Relaxed structures from a DFT study of an adlayer of MoCp on Mo(321)

They can include metastable forms and reference structures, such as a clean host or a free molecule. Learned potentials proposed many of the starting structures, and made any amorphous part.

A slab (C25H25Mo71), relaxed in rev-vdW-DF2 with the first 30 atoms held:
121
Lattice="9.9571 0 0 -1.9914 11.1768 0 0 0 27.5" pbc="T T F"
Mo 0 0 6
Mo 7.966 1.863 6
Mo 5.974 3.726 6
Mo 3.983 5.588 6
Mo 1.991 7.451 6
Mo 0 9.314 6
Mo 2.987 0.532 6.841
Mo 0.996 2.395 6.841
Mo 8.961 4.258 6.841
Mo 6.97 6.121 6.841
Mo 4.978 7.983 6.841
Mo 2.987 9.846 6.841
Mo 5.974 1.065 7.683
Mo 3.983 2.927 7.683
Mo 1.991 4.79 7.683
Mo 0 6.653 7.683
Mo 7.966 8.516 7.683
Mo 5.974 10.379 7.683
Mo 8.961 1.597 8.525
Mo 6.97 3.46 8.525
Mo 4.978 5.322 8.525
Mo 2.987 7.185 8.525
Mo 0.996 9.048 8.525
Mo -0.996 10.911 8.525
Mo 3.983 0.266 9.366
Mo 1.991 2.129 9.366
Mo 0 3.992 9.366
Mo 7.966 5.854 9.366
Mo 5.974 7.717 9.366
Mo 3.983 9.58 9.366
Mo 6.98 0.805 10.192
Mo 4.989 2.681 10.196
Mo 2.992 4.536 10.203
Mo 1.008 6.401 10.215
Mo -0.982 8.247 10.203
Mo 6.973 10.112 10.201
Mo 6.024 5.029 11.044
Mo 0.02 10.633 11.048
Mo 0.029 1.343 11.074
Mo 8.004 3.181 11.1
Mo 4.023 6.903 11.084
Mo 2.031 8.765 11.095
Mo 3.012 11.156 11.835
Mo 3.017 1.854 11.872
Mo 1.031 3.747 11.888
Mo -0.97 5.567 11.898
Mo 6.973 7.438 11.921
Mo 5.003 9.312 11.886
Mo 7.978 0.503 12.733
Mo 5.97 2.353 12.71
Mo 3.996 4.269 12.728
Mo 7.985 9.856 12.718
Mo 2.023 6.163 12.77
Mo -0.006 7.985 12.752
Mo 1.017 1.12 13.502
Mo 4.994 6.614 13.507
Mo 2.964 8.471 13.615
Mo 0.985 10.345 13.562
Mo 8.958 2.886 13.673
Mo 6.979 4.716 13.675
Mo 3.968 1.562 14.246
Mo 2.085 3.499 14.314
Mo -0.022 5.353 14.253
Mo 7.973 7.274 14.268
Mo 4.002 10.91 14.287
Mo 6.021 9.024 14.411
Mo 4.867 3.917 15.132
Mo 8.96 0.203 15.171
Mo 6.811 1.953 15.221
Mo -0.94 9.777 15.172
Mo 0.633 7.708 15.366
C 8.39 4.344 15.673
H 1.924 4.816 15.785
H 3.885 6.421 15.872
H 3.252 0.393 16.042
H 0.743 1.384 16.047
C 6.967 4.797 15.995
H -0.834 5.14 16.043
H 3.183 8.912 16.122
C 4.154 9.423 16.081
C 2.911 4.465 16.324
C 8.604 3.063 16.402
H 6.856 5.825 16.378
C 3.913 5.519 16.503
C 5.356 8.677 16.476
C 4.3 10.851 16.554
H -0.353 2.731 16.669
C 1.086 0.605 16.778
H 5.349 7.633 16.78
C 2.547 0.504 16.88
C 6.408 3.697 16.855
C 6.306 9.634 16.955
C 5.708 10.941 17.038
H 5.491 0.1 17.168
C 7.461 2.8 17.205
H 8.278 6.968 17.346
C -0.637 7.283 17.345
C -0.18 8.64 17.348
C 0.501 6.437 17.456
C 1.246 8.611 17.491
H 7.193 9.356 17.519
H -0.793 9.528 17.544
C 2.78 3.819 17.603
H 5.589 3.845 17.564
H 0.507 5.356 17.57
C 1.653 7.267 17.556
H 1.879 9.481 17.589
H 2.664 6.921 17.714
H 2.143 2.962 17.816
H 7.951 0.395 17.885
C 4.293 5.512 17.888
H 7.408 2.126 18.056
C 2.909 0.443 18.215
C 0.641 0.668 18.167
H 4.998 6.193 18.365
H 9.581 0.83 18.507
C 3.613 4.466 18.53
H 3.921 0.346 18.606
C 1.729 0.541 19.009
H 3.738 4.176 19.573
H 1.695 0.531 20.098

A slab (C30H30Mo72), relaxed in rev-vdW-DF2 with the first 30 atoms held:
132
Lattice="9.9571 0 0 -1.9914 11.1768 0 0 0 27.5" pbc="T T F"
Mo 0 0 6
Mo 7.966 1.863 6
Mo 5.974 3.726 6
Mo 3.983 5.588 6
Mo 1.991 7.451 6
Mo 0 9.314 6
Mo 2.987 0.532 6.841
Mo 0.996 2.395 6.841
Mo 8.961 4.258 6.841
Mo 6.97 6.121 6.841
Mo 4.978 7.983 6.841
Mo 2.987 9.846 6.841
Mo 5.974 1.065 7.683
Mo 3.983 2.927 7.683
Mo 1.991 4.79 7.683
Mo 0 6.653 7.683
Mo 7.966 8.516 7.683
Mo 5.974 10.379 7.683
Mo 8.961 1.597 8.525
Mo 6.97 3.46 8.525
Mo 4.978 5.322 8.525
Mo 2.987 7.185 8.525
Mo 0.996 9.048 8.525
Mo -0.996 10.911 8.525
Mo 3.983 0.266 9.366
Mo 1.991 2.129 9.366
Mo 0 3.992 9.366
Mo 7.966 5.854 9.366
Mo 5.974 7.717 9.366
Mo 3.983 9.58 9.366
Mo 6.989 0.794 10.173
Mo 4.992 2.666 10.197
Mo 2.978 4.521 10.202
Mo 0.998 6.4 10.219
Mo -0.985 8.251 10.209
Mo 6.989 10.115 10.213
Mo 6.016 5.044 11.04
Mo 0.028 1.332 11.055
Mo 8.002 3.19 11.081
Mo 4.004 6.892 11.057
Mo 2.025 8.774 11.078
Mo 0.024 10.639 11.068
Mo 3.001 1.849 11.894
Mo 1.008 3.74 11.93
Mo -0.961 5.577 11.936
Mo 6.978 7.408 11.865
Mo 5.007 9.302 11.875
Mo 3.01 11.166 11.884
Mo 8.029 0.547 12.699
Mo 5.997 2.36 12.654
Mo 3.972 4.251 12.699
Mo -0.028 8.001 12.732
Mo 2.004 6.128 12.752
Mo 7.981 9.833 12.758
Mo 0.983 1.125 13.533
Mo 3.025 8.461 13.536
Mo 8.981 2.901 13.646
Mo 6.975 4.763 13.615
Mo 4.965 6.566 13.567
Mo 1.04 10.318 13.675
Mo 6.025 9.02 14.206
Mo 3.902 1.636 14.32
Mo 3.977 11.007 14.274
Mo 2.085 3.501 14.405
Mo -0.05 5.4 14.41
Mo 7.947 7.216 14.376
H -1.172 10.772 14.654
Mo 4.893 3.971 15.046
Mo 6.863 2.019 15.127
H 3.715 6.714 15.12
Mo 0.897 7.66 15.159
Mo 8.949 0.049 15.424
C 2.464 10.014 15.552
C 8.436 4.051 15.701
H 8.287 8.953 15.749
H 2.084 5.086 15.784
Mo 1.898 0.759 15.923
C 7.021 4.607 15.931
C 4.169 5.942 15.867
C 1.031 10.19 15.955
H 3.086 10.946 15.988
H -0.787 4.872 16.124
C 2.881 8.708 16.108
H 3.909 8.377 16.157
C 3.122 4.977 16.287
H 7.021 5.668 16.252
H 5.675 8.535 16.263
C 8.543 2.847 16.556
C 6.265 9.428 16.558
C 7.717 9.363 16.738
H 9.503 2.403 16.805
C 6.357 3.603 16.818
Mo -1.096 7.445 16.851
C 0.752 9.088 16.941
H 3.976 2.031 17.122
C 4.787 6.409 17.083
H 5.669 7.036 17.142
C 1.948 8.285 17.073
H 1.5 3.121 17.207
C 7.325 2.654 17.268
C 5.75 10.533 17.327
H 5.465 3.802 17.428
C -1.888 10.607 17.391
H 4.703 10.731 17.542
C 3.148 1.681 17.741
C 3.161 4.947 17.724
C 8.859 0.06 17.828
C 1.843 2.28 17.812
H 2.161 7.526 17.819
H 0.162 9.309 17.829
H -0.917 10.854 17.838
H 7.133 1.946 18.072
H -0.589 4.647 18.19
C 4.174 5.801 18.18
H 2.52 4.369 18.378
H 6.81 5.504 18.355
H 8.839 0.939 18.46
C -0.913 5.65 18.454
C 7.692 6.095 18.562
C 3.287 0.844 18.883
C -0.071 6.696 18.913
C 1.246 1.85 19.025
H 1.005 6.623 19.026
C 7.707 7.423 19.043
H 4.153 0.22 19.105
H 4.462 5.93 19.225
H 6.835 8.055 19.205
C -0.899 7.798 19.275
H 0.269 2.16 19.396
C 2.132 0.97 19.676
H -0.565 8.753 19.675
H 1.944 0.46 20.621

A slab (C30H30Mo72), relaxed in rev-vdW-DF2 with the first 30 atoms held:
132
Lattice="9.9571 0 0 -1.9914 11.1768 0 0 0 27.5" pbc="T T F"
Mo 0 0 6
Mo 7.966 1.863 6
Mo 5.974 3.726 6
Mo 3.983 5.588 6
Mo 1.991 7.451 6
Mo 0 9.314 6
Mo 2.987 0.532 6.841
Mo 0.996 2.395 6.841
Mo 8.961 4.258 6.841
Mo 6.97 6.121 6.841
Mo 4.978 7.983 6.841
Mo 2.987 9.846 6.841
Mo 5.974 1.065 7.683
Mo 3.983 2.927 7.683
Mo 1.991 4.79 7.683
Mo 0 6.653 7.683
Mo 7.966 8.516 7.683
Mo 5.974 10.379 7.683
Mo 8.961 1.597 8.525
Mo 6.97 3.46 8.525
Mo 4.978 5.322 8.525
Mo 2.987 7.185 8.525
Mo 0.996 9.048 8.525
Mo -0.996 10.911 8.525
Mo 3.983 0.266 9.366
Mo 1.991 2.129 9.366
Mo 0 3.992 9.366
Mo 7.966 5.854 9.366
Mo 5.974 7.717 9.366
Mo 3.983 9.58 9.366
Mo 6.99 0.794 10.175
Mo 4.99 2.666 10.198
Mo 2.978 4.518 10.204
Mo 0.997 6.399 10.222
Mo -0.983 8.256 10.206
Mo 6.99 10.12 10.216
Mo 6.016 5.045 11.029
Mo 0.036 1.327 11.071
Mo 8.008 3.181 11.075
Mo 3.998 6.895 11.052
Mo 2.019 8.781 11.089
Mo 0.022 10.645 11.082
Mo 4.991 0.001 11.888
Mo 3.001 1.846 11.904
Mo 1.017 3.725 11.937
Mo -0.954 5.574 11.922
Mo 6.984 7.415 11.851
Mo 4.992 9.309 11.857
Mo 6.006 2.365 12.644
Mo 8.031 0.541 12.721
Mo 3.975 4.259 12.697
Mo -0.029 8.005 12.736
Mo 2.001 6.132 12.756
Mo 7.988 9.844 12.761
Mo 4.974 6.583 13.539
Mo 3.013 8.477 13.542
Mo 0.989 1.111 13.603
Mo 8.987 2.881 13.631
Mo 6.982 4.761 13.59
Mo 1.022 10.355 13.716
Mo 6.008 9.027 14.161
Mo 3.945 1.664 14.342
Mo 3.957 11.025 14.271
Mo 2.067 3.49 14.372
Mo -0.051 5.372 14.389
Mo 7.948 7.201 14.362
Mo 4.967 4.034 15.016
H -1.256 11.067 15.042
Mo 6.882 2.044 15.144
H 3.835 6.798 15.098
Mo 0.86 7.648 15.162
C 2.462 9.927 15.534
Mo 6.861 11.159 15.521
C 8.525 3.947 15.701
H 2.148 5.223 15.776
C 4.272 5.994 15.846
H 8.191 8.948 15.822
C 7.136 4.564 15.918
C 1.016 10.146 15.923
H 3.071 10.862 15.958
Mo 2.113 0.871 16.092
H -0.655 4.737 16.116
H 5.506 8.438 16.058
H 7.201 5.651 16.211
C 2.833 8.644 16.157
C 3.13 5.203 16.336
H 3.842 8.284 16.267
C 6.073 9.316 16.456
C 8.579 2.748 16.58
H 9.514 2.242 16.808
C 6.44 3.634 16.845
Mo -1.176 7.338 16.83
C 7.502 9.214 16.767
C 0.696 9.083 16.914
H 4.05 3.016 17.018
C 4.954 6.454 17.034
H 5.909 6.966 17.046
C 1.867 8.279 17.113
C 7.355 2.637 17.303
C 5.489 10.354 17.269
C 3.331 2.333 17.425
H 1.402 3.505 17.368
H 4.43 10.527 17.42
H 5.591 3.931 17.469
C 7.761 10.338 17.62
C 1.948 2.615 17.658
H -0.022 9.25 17.711
C 3.163 5.255 17.759
H 2.046 7.527 17.872
H 4.599 0.576 17.96
C 3.625 1.06 17.965
C 6.552 10.973 17.967
H 7.126 1.947 18.111
H -1.245 10.553 18.063
H -0.637 4.541 18.188
C 4.282 5.997 18.167
C 1.415 1.527 18.383
H 2.46 4.799 18.448
H 6.794 5.439 18.432
C -0.929 5.552 18.458
C 2.444 0.57 18.578
C 7.69 6.012 18.624
H 8.451 0.605 18.686
H 0.396 1.461 18.748
C -0.057 6.584 18.894
H 1.019 6.494 18.979
C 7.738 7.337 19.106
H 0.377 10.813 19.128
H 4.589 6.157 19.202
C -0.855 7.69 19.293
H 6.88 7.978 19.298
H -0.49 8.632 19.697

A slab (C30H30Mo72), relaxed in rev-vdW-DF2 with the first 30 atoms held:
132
Lattice="9.9571 0 0 -1.9914 11.1768 0 0 0 27.5" pbc="T T F"
Mo 0 0 6
Mo 7.966 1.863 6
Mo 5.974 3.726 6
Mo 3.983 5.588 6
Mo 1.991 7.451 6
Mo 0 9.314 6
Mo 2.987 0.532 6.841
Mo 0.996 2.395 6.841
Mo 8.961 4.258 6.841
Mo 6.97 6.121 6.841
Mo 4.978 7.983 6.841
Mo 2.987 9.846 6.841
Mo 5.974 1.065 7.683
Mo 3.983 2.927 7.683
Mo 1.991 4.79 7.683
Mo 0 6.653 7.683
Mo 7.966 8.516 7.683
Mo 5.974 10.379 7.683
Mo 8.961 1.597 8.525
Mo 6.97 3.46 8.525
Mo 4.978 5.322 8.525
Mo 2.987 7.185 8.525
Mo 0.996 9.048 8.525
Mo -0.996 10.911 8.525
Mo 3.983 0.266 9.366
Mo 1.991 2.129 9.366
Mo 0 3.992 9.366
Mo 7.966 5.854 9.366
Mo 5.974 7.717 9.366
Mo 3.983 9.58 9.366
Mo 6.988 0.793 10.174
Mo 4.993 2.666 10.197
Mo 2.978 4.521 10.202
Mo 0.999 6.398 10.217
Mo -0.986 8.25 10.21
Mo 6.988 10.115 10.213
Mo 6.016 5.045 11.041
Mo 0.026 1.333 11.057
Mo 8.002 3.19 11.082
Mo 4.005 6.893 11.058
Mo 2.024 8.772 11.077
Mo 0.022 10.64 11.066
Mo 3 1.848 11.891
Mo 1.007 3.738 11.93
Mo -0.961 5.577 11.936
Mo 6.974 7.409 11.864
Mo 5.006 9.302 11.882
Mo 3.008 11.164 11.884
Mo 8.026 0.547 12.699
Mo 5.998 2.359 12.654
Mo 3.974 4.25 12.696
Mo 2.005 6.126 12.749
Mo -0.028 8.002 12.722
Mo 7.976 9.832 12.759
Mo 0.98 1.122 13.53
Mo 3.021 8.46 13.54
Mo 6.979 4.764 13.622
Mo 4.963 6.567 13.567
Mo 8.98 2.906 13.656
Mo 1.037 10.316 13.672
Mo 6.023 9.027 14.219
Mo 3.901 1.629 14.317
Mo 3.969 11.001 14.274
Mo 2.091 3.495 14.405
Mo -0.041 5.397 14.399
Mo 7.951 7.225 14.387
H -1.182 10.776 14.659
Mo 4.892 3.967 15.043
Mo 6.856 2.013 15.121
H 3.693 6.702 15.111
Mo 0.876 7.659 15.143
Mo 8.932 0.064 15.421
C 2.458 10.003 15.561
C 8.441 4.092 15.707
H 8.207 8.946 15.728
H 2.089 5.056 15.812
Mo 1.896 0.767 15.919
C 7.02 4.636 15.934
C 4.162 5.939 15.854
C 1.023 10.195 15.95
H 3.087 10.924 15.998
H -0.775 4.896 16.14
C 2.853 8.689 16.113
H 3.877 8.346 16.173
C 3.14 4.956 16.29
H 7.006 5.692 16.275
H 5.633 8.587 16.313
C 8.548 2.869 16.535
C 6.239 9.467 16.599
H 9.509 2.437 16.79
C 6.359 3.619 16.808
Mo -1.14 7.489 16.835
C 7.692 9.393 16.761
C 0.715 9.092 16.93
H 3.943 2.024 17.129
C 4.806 6.405 17.054
H 5.685 7.037 17.08
C 1.9 8.264 17.061
C 7.328 2.662 17.243
H 1.479 3.136 17.229
C 5.743 10.594 17.346
H 5.481 3.819 17.436
C -1.893 10.648 17.38
H 4.701 10.807 17.567
C 3.114 1.675 17.749
C 3.225 4.911 17.725
C 8.864 0.119 17.82
C 1.817 2.291 17.831
H 2.082 7.482 17.796
H 0.151 9.352 17.825
H -0.918 10.884 17.826
H 7.141 1.956 18.049
H 8.024 4.822 18.127
C 4.235 5.778 18.162
H 8.863 1.008 18.436
H 2.636 4.294 18.393
H 0.678 5.468 18.412
C 8.407 5.792 18.417
C -0.171 6.119 18.609
C 7.626 6.904 18.844
C 3.252 0.837 18.89
H 6.545 6.959 18.886
H 4.111 0.198 19.103
C 1.228 1.874 19.052
H 4.553 5.888 19.2
C -0.121 7.399 19.219
C 8.523 7.902 19.322
H 0.263 2.205 19.435
H 0.782 7.939 19.492
C 2.108 0.981 19.695
H 8.241 8.882 19.703
H 1.923 0.475 20.642

A slab (C30H30Mo72), relaxed in rev-vdW-DF2 with the first 30 atoms held:
132
Lattice="9.9571 0 0 -1.9914 11.1768 0 0 0 27.5" pbc="T T F"
Mo 0 0 6
Mo 7.966 1.863 6
Mo 5.974 3.726 6
Mo 3.983 5.588 6
Mo 1.991 7.451 6
Mo 0 9.314 6
Mo 2.987 0.532 6.841
Mo 0.996 2.395 6.841
Mo 8.961 4.258 6.841
Mo 6.97 6.121 6.841
Mo 4.978 7.983 6.841
Mo 2.987 9.846 6.841
Mo 5.974 1.065 7.683
Mo 3.983 2.927 7.683
Mo 1.991 4.79 7.683
Mo 0 6.653 7.683
Mo 7.966 8.516 7.683
Mo 5.974 10.379 7.683
Mo 8.961 1.597 8.525
Mo 6.97 3.46 8.525
Mo 4.978 5.322 8.525
Mo 2.987 7.185 8.525
Mo 0.996 9.048 8.525
Mo -0.996 10.911 8.525
Mo 3.983 0.266 9.366
Mo 1.991 2.129 9.366
Mo 0 3.992 9.366
Mo 7.966 5.854 9.366
Mo 5.974 7.717 9.366
Mo 3.983 9.58 9.366
Mo 6.978 0.811 10.189
Mo 4.985 2.672 10.216
Mo 2.995 4.537 10.188
Mo 1.002 6.399 10.217
Mo -0.988 8.263 10.19
Mo 6.978 10.124 10.216
Mo 0.032 1.333 11.068
Mo 7.993 3.173 11.053
Mo 6.005 5.06 11.07
Mo 4.011 6.899 11.053
Mo 2.023 8.786 11.069
Mo 0.028 10.625 11.053
Mo 3.001 1.858 11.836
Mo -0.983 5.585 11.834
Mo 4.993 9.309 11.838
Mo 4.996 0.008 11.902
Mo 1.013 3.732 11.9
Mo 6.988 7.459 11.904
Mo 7.923 0.517 12.731
Mo 3.939 4.243 12.73
Mo -0.043 7.971 12.738
Mo 6.005 2.414 12.758
Mo 2.023 6.141 12.757
Mo 7.997 9.867 12.759
Mo 1.032 1.054 13.515
Mo 7.005 4.78 13.512
Mo 3.027 8.505 13.509
Mo 8.98 2.871 13.553
Mo 4.998 6.601 13.558
Mo 1.015 10.327 13.552
Mo 3.987 1.581 14.31
Mo 2.061 3.464 14.344
Mo 0.004 5.3 14.304
Mo 8.032 7.195 14.348
Mo 5.981 9.036 14.316
Mo 4.059 10.924 14.347
Mo 8.893 0.35 15.239
Mo 4.902 4.068 15.237
Mo 0.961 7.769 15.242
H 8.829 3.606 15.464
H 4.858 7.331 15.473
H 0.883 11.046 15.467
C 4.837 6.23 15.849
C 0.883 9.943 15.843
C 8.818 2.51 15.852
H 6.613 2.141 16.103
H 2.629 5.869 16.102
H -1.314 9.569 16.135
C 7.642 1.883 16.37
H 1.047 2.224 16.4
C 3.658 5.61 16.369
H 7.02 5.928 16.392
C -0.28 9.316 16.389
H 3.083 9.663 16.355
C -0.002 1.94 16.54
C 5.97 5.649 16.537
Mo -0.172 5.95 16.548
C 2.035 9.376 16.508
Mo 3.852 2.216 16.582
Mo 5.888 9.663 16.595
C 8.047 0.932 17.355
C 4.057 4.655 17.354
C 0.146 8.366 17.365
C 1.581 8.418 17.44
C 9.48 0.987 17.466
C 5.49 4.7 17.463
H 1.175 3.652 17.768
H 7.21 7.303 17.795
H 3.178 11.04 17.788
H 8.412 3.624 17.943
H 0.456 11.035 17.93
H 7.359 0.45 18.046
H 3.365 4.178 18.045
H 4.487 7.301 17.959
H 6.098 4.114 18.146
H 2.203 7.825 18.102
H -0.52 7.869 18.069
H 0.133 0.407 18.151
C 4.539 0.643 18.192
C 0.545 4.422 18.193
C 6.581 8.087 18.195
C 3.113 0.637 18.285
C 9.077 4.399 18.309
C 5.156 8.082 18.301
C 5.004 1.797 18.891
C 1.011 5.55 18.934
C 7.054 9.246 18.88
C 2.722 1.778 19.037
H 6.048 2.073 19.027
C 4.773 9.227 19.049
H 8.099 9.521 19.006
C 8.691 5.503 19.113
H 2.055 5.829 19.064
H 1.701 2.054 19.293
H 3.754 9.502 19.316
H 7.672 5.76 19.395
C 5.946 9.909 19.448
C 3.89 2.456 19.452
C -0.098 6.179 19.534
H 3.922 3.37 20.044
H 5.984 10.828 20.031
H -0.065 7.07 20.16

A slab (C35H35Mo73), relaxed in rev-vdW-DF2 with the first 30 atoms held:
143
Lattice="9.9571 0 0 -1.9914 11.1768 0 0 0 27.5" pbc="T T F"
Mo 0 0 6
Mo 7.966 1.863 6
Mo 5.974 3.726 6
Mo 3.983 5.588 6
Mo 1.991 7.451 6
Mo 0 9.314 6
Mo 2.987 0.532 6.841
Mo 0.996 2.395 6.841
Mo 8.961 4.258 6.841
Mo 6.97 6.121 6.841
Mo 4.978 7.983 6.841
Mo 2.987 9.846 6.841
Mo 5.974 1.065 7.683
Mo 3.983 2.927 7.683
Mo 1.991 4.79 7.683
Mo 0 6.653 7.683
Mo 7.966 8.516 7.683
Mo 5.974 10.379 7.683
Mo 8.961 1.597 8.525
Mo 6.97 3.46 8.525
Mo 4.978 5.322 8.525
Mo 2.987 7.185 8.525
Mo 0.996 9.048 8.525
Mo -0.996 10.911 8.525
Mo 3.983 0.266 9.366
Mo 1.991 2.129 9.366
Mo 0 3.992 9.366
Mo 7.966 5.854 9.366
Mo 5.974 7.717 9.366
Mo 3.983 9.58 9.366
Mo 6.978 0.794 10.2
Mo 4.971 2.665 10.218
Mo 2.989 4.513 10.213
Mo 1.017 6.406 10.214
Mo -0.977 8.264 10.214
Mo 6.98 10.109 10.201
Mo 0.018 1.334 11.045
Mo 7.971 3.175 11.042
Mo 5.981 5.035 11.041
Mo 4.025 6.898 11.067
Mo 2.024 8.786 11.063
Mo 0.024 10.653 11.064
Mo 8.95 5.572 11.8
Mo 1.031 3.737 11.861
Mo 6.984 7.446 11.912
Mo 5.007 9.34 11.891
Mo 3.019 11.17 11.896
Mo 2.987 1.871 11.954
Mo 8.04 0.525 12.747
Mo 5.989 2.38 12.681
Mo 2.011 6.135 12.721
Mo 7.998 9.886 12.727
Mo 3.956 4.236 12.841
Mo -0.014 8 12.758
Mo 1.014 1.108 13.547
Mo 8.976 2.934 13.526
Mo 5.01 6.654 13.498
Mo 3.002 8.484 13.451
Mo 6.949 4.773 13.565
Mo 1.005 10.321 13.614
Mo -0.08 5.3 14.168
Mo 7.986 7.163 14.282
Mo 4.021 1.553 14.38
Mo 6.063 9.019 14.369
Mo 4.024 10.935 14.371
Mo 1.899 3.602 14.697
Mo 6.903 2.162 15.129
Mo 4.946 3.867 15.238
Mo -1.147 9.684 15.34
H 2.533 8.217 15.392
C 1.949 9.199 15.408
H 2.196 6.36 15.706
Mo 1.974 0.928 15.89
C 1.434 5.589 15.873
H 5.181 5.93 15.957
C 2.763 10.285 16.049
H 8.674 0.82 16.118
Mo 8.933 3.821 16.137
H -0.326 7.01 16.108
H 5.419 10.607 16.169
C 0.033 5.992 16.293
C 0.719 9.009 16.259
C 5.81 8.437 16.442
C 7.164 7.885 16.487
H 7.299 6.792 16.551
H 4.93 7.835 16.65
C 8.296 1.627 16.764
Mo 3.173 2.788 16.807
C 1.799 4.494 16.84
H 3.408 9.478 16.802
C 1.774 11.098 16.829
H 0.726 8.091 16.86
C 5.922 9.823 16.896
H 6.032 1.982 16.966
C 5.088 5.46 16.973
C 0.568 10.247 17.054
H 7.163 4.657 17.24
C 8.015 8.796 17.242
C 7.32 10.038 17.303
H 2.76 4.735 17.387
C 6.972 1.561 17.518
C -0.288 5.363 17.56
H 4.164 0.587 17.652
H 0.347 1.819 17.726
C 9.276 2.202 17.657
C 6.281 5.109 17.699
H 3.288 6.597 17.716
C 0.68 4.37 17.783
Mo 4.11 10.728 17.85
C 4.237 6.113 17.945
H -1.147 8.464 17.91
H 7.627 10.878 17.923
H 0.108 10.179 18.046
H 8.913 5.716 18.264
C 7.232 2.389 18.707
H 0.803 3.824 18.712
C 8.553 2.669 18.838
H 4.417 2.615 18.944
H 2.612 0.549 18.963
C 6.13 5.431 19.036
H 3.208 8.079 19.131
C 3.34 2.692 19.174
C 4.868 6.078 19.18
H 5.825 8.656 19.271
C 2.484 1.534 19.387
H 6.455 2.727 19.388
C 3.634 9.033 19.418
C 5.014 9.348 19.484
H 9.007 3.198 19.675
C 2.895 10.199 19.728
H 6.837 5.225 19.839
H 1.813 10.272 19.776
C 5.147 10.721 19.866
C 5.812 0.082 20.013
H 8.071 0.078 20.027
C 2.877 3.686 20.115
H 4.479 6.471 20.118
C 1.526 1.858 20.34
H 3.322 4.663 20.252
H 5.538 1.068 20.372
H 0.726 1.201 20.684
C 1.777 3.186 20.795
H 1.197 3.724 21.544

A slab (C35H35Mo73), relaxed in rev-vdW-DF2 with the first 30 atoms held:
143
Lattice="9.9571 0 0 -1.9914 11.1768 0 0 0 27.5" pbc="T T F"
Mo 0 0 6
Mo 7.966 1.863 6
Mo 5.974 3.726 6
Mo 3.983 5.588 6
Mo 1.991 7.451 6
Mo 0 9.314 6
Mo 2.987 0.532 6.841
Mo 0.996 2.395 6.841
Mo 8.961 4.258 6.841
Mo 6.97 6.121 6.841
Mo 4.978 7.983 6.841
Mo 2.987 9.846 6.841
Mo 5.974 1.065 7.683
Mo 3.983 2.927 7.683
Mo 1.991 4.79 7.683
Mo 0 6.653 7.683
Mo 7.966 8.516 7.683
Mo 5.974 10.379 7.683
Mo 8.961 1.597 8.525
Mo 6.97 3.46 8.525
Mo 4.978 5.322 8.525
Mo 2.987 7.185 8.525
Mo 0.996 9.048 8.525
Mo -0.996 10.911 8.525
Mo 3.983 0.266 9.366
Mo 1.991 2.129 9.366
Mo 0 3.992 9.366
Mo 7.966 5.854 9.366
Mo 5.974 7.717 9.366
Mo 3.983 9.58 9.366
Mo 6.989 0.796 10.21
Mo 4.987 2.664 10.206
Mo 2.991 4.523 10.202
Mo 1.009 6.388 10.207
Mo -0.997 8.264 10.196
Mo 6.982 10.125 10.226
Mo 6.007 5.03 11.045
Mo 2.021 8.764 11.025
Mo 0.028 1.334 11.096
Mo 7.996 3.172 11.055
Mo 4.012 6.912 11.069
Mo 0.019 10.648 11.055
Mo 8.959 5.566 11.849
Mo 3.006 1.869 11.898
Mo 1.028 3.727 11.881
Mo 6.969 7.464 11.889
Mo 4.992 9.348 11.883
Mo 3.019 11.175 11.88
Mo 6.011 2.353 12.687
Mo 1.989 6.106 12.738
Mo -0.01 7.946 12.662
Mo 8.013 0.504 12.79
Mo 4.033 4.236 12.753
Mo 7.987 9.852 12.804
Mo 5.011 6.621 13.443
Mo 1.014 10.39 13.463
Mo 1.016 1.107 13.642
Mo 8.96 2.913 13.605
Mo 6.992 4.776 13.57
Mo 2.937 8.474 13.55
Mo 2.024 3.484 14.31
Mo -0.033 5.312 14.268
Mo 7.988 7.197 14.309
Mo 5.924 9.019 14.347
Mo 3.945 10.911 14.398
Mo 3.978 1.641 14.459
Mo 6.967 2.204 15.15
Mo 5.111 3.91 15.174
Mo 0.514 8.393 15.295
H 6.903 10.27 15.361
C 3.716 9.055 15.677
H 3.156 6.868 15.8
Mo -0.105 10.898 15.836
H 4.837 0.052 15.949
H 2.608 4.939 15.851
C 2.746 7.875 15.851
H 8.469 0.817 15.955
H 0.258 6.313 15.978
H 4.824 6.033 16.067
C 7.019 8.157 16.154
H 4.708 8.662 16.169
Mo 0.217 3.075 16.285
C 6.883 9.651 16.386
C 1.739 4.629 16.483
C 0.431 5.265 16.477
C 8.447 7.799 16.473
C 3.117 10.176 16.478
Mo 2.643 1.764 16.655
H 7.228 5.134 16.736
H 6.323 7.503 16.689
H 5.879 1.588 16.905
C 1.832 8.196 16.93
C 8.171 1.158 16.973
C 5.014 5.411 16.971
H 8.56 6.878 17.047
C 1.788 9.666 16.965
C -1.775 10.128 16.982
C -0.873 8.979 17.083
C 6.374 5.19 17.41
Mo 5.044 10.328 17.401
C 6.822 1.415 17.492
C 1.858 3.876 17.711
C -0.218 4.893 17.709
H 1.607 7.534 17.775
C 9.15 1.764 17.89
H 1.395 10.106 17.88
H -1.847 10.768 17.86
H 8.738 5.164 18.021
H -0.296 8.822 18.001
H 0.112 1.248 18.176
H 2.784 3.495 18.165
C 4.218 5.527 18.163
H 3.17 5.806 18.208
H 4.401 0.685 18.309
C 0.672 4.081 18.448
H 4.821 7.499 18.476
C 7.022 2.168 18.723
C 3.558 1.207 18.774
C 6.371 5.114 18.803
C 4.965 8.507 18.853
H 7.187 8.696 18.896
H -0.028 10.762 18.881
C 8.344 2.329 18.965
C 6.214 9.14 19.086
C 2.336 0.553 19.2
H 2.868 9.211 19.211
C 3.934 9.41 19.235
C 5.043 5.325 19.264
H 6.215 2.499 19.362
H 0.496 3.638 19.42
H 7.226 4.912 19.444
H 4.531 3.05 19.645
C 5.965 10.448 19.567
C 3.745 2.306 19.692
C 4.545 10.615 19.668
H 8.701 0.019 19.821
H 8.746 2.767 19.878
H 6.017 0.316 20.04
C 1.795 1.276 20.269
H 4.729 5.353 20.307
C 2.669 2.354 20.572
H 0.876 1.029 20.801
H 2.512 3.108 21.343
